Relaxed crystal structures

Cs2WO4 (Fd-3m), relaxed in r2SCAN:
{"group": "Fd-3m", "origin": 2, "cell": {"a": 10.825}, "sites": [["Cs", "16c", 0, 0, 0], ["W", "8b", 0.375, 0.375, 0.375], ["O", "32e", 0.2797, 0.2797, 0.2797]]}

Na2WO4 (C2/c), relaxed in r2SCAN:
{"group": "C2/c", "cell": {"a": 10.979, "b": 6.945, "c": 5.001, "beta": 113.24}, "sites": [["Na", "8f", 0.2192, 0.3907, 0.1571], ["W", "4e", 0, 0.1501, 0.25], ["O", "8f", 0.106, 0.9147, 0.5381], ["O", "8f", 0.1163, 0.3149, 0.4905]]}

Ba2HfO4 (Pnma), relaxed in r2SCAN:
{"group": "Pnma", "cell": {"a": 12.836, "b": 7.719, "c": 6.05}, "sites": [["Ba", "4a", 0, 0, 0], ["Ba", "4c", 0.282, 0.25, 0.9919], ["Hf", "4c", 0.0985, 0.25, 0.442], ["O", "4c", 0.0938, 0.25, 0.7695], ["O", "4c", 0.4623, 0.25, 0.2012], ["O", "8d", 0.1628, 0.0525, 0.2951]]}

Cs2WO4 (I-42d), relaxed in r2SCAN:
{"group": "I-42d", "cell": {"a": 7.675, "c": 10.787}, "sites": [["Cs", "8d", 0.4658, 0.25, 0.125], ["W", "4a", 0, 0, 0], ["O", "16e", 0.1896, 0.9825, 0.0952]]}

Cs2OsO4 (Pnma), relaxed in r2SCAN:
{"group": "Pnma", "cell": {"a": 8.345, "b": 6.489, "c": 11.916}, "sites": [["Cs", "4c", 0.669, 0.25, 0.4126], ["Cs", "4c", 1.0077, 0.25, 0.7196], ["Os", "4c", 0.2098, 0.25, 0.4161], ["O", "4c", 0.0255, 0.25, 0.3421], ["O", "4c", 0.2926, 0.25, 0.5543], ["O", "8d", 0.2666, -0.0056, 0.3818]]}

Cs2OsO4 (I-42d), relaxed in r2SCAN:
{"group": "I-42d", "cell": {"a": 9.506, "c": 8.325}, "sites": [["Cs", "8d", 0.2984, 0.25, 0.125], ["Os", "4a", 0, 0, 0], ["O", "16e", 0.1726, 0.9649, 0.0717]]}

Cs2OsO4 (P21/c), relaxed in r2SCAN:
{"group": "P2_1/n", "cell": {"a": 6.602, "b": 8.457, "c": 11.639, "beta": 89.52}, "sites": [["Cs", "4e", 0.2765, 0.6851, 0.4093], ["Cs", "4e", 0.2736, 0.9596, 0.7023], ["Os", "4e", 0.2258, 0.2369, 0.4268], ["O", "4e", 0.3294, 0.0447, 0.4321], ["O", "4e", 0.007, 0.3364, 0.3748], ["O", "4e", 0.163, 0.2517, 0.5752], ["O", "4e", 0.4037, 0.3187, 0.3279]]}

Cs2OsO4 (Cmc21), relaxed in r2SCAN:
{"group": "Cmc2_1", "cell": {"a": 13.134, "b": 7.334, "c": 7.066}, "sites": [["Cs", "8b", 0.1487, 0.6833, 0], ["Os", "4a", 0, 0.2203, 0.0024], ["O", "4a", 0, 0.4031, 0.1696], ["O", "4a", 0, -0.0189, 0.993], ["O", "8b", 0.1283, 0.2559, 0.9289]]}
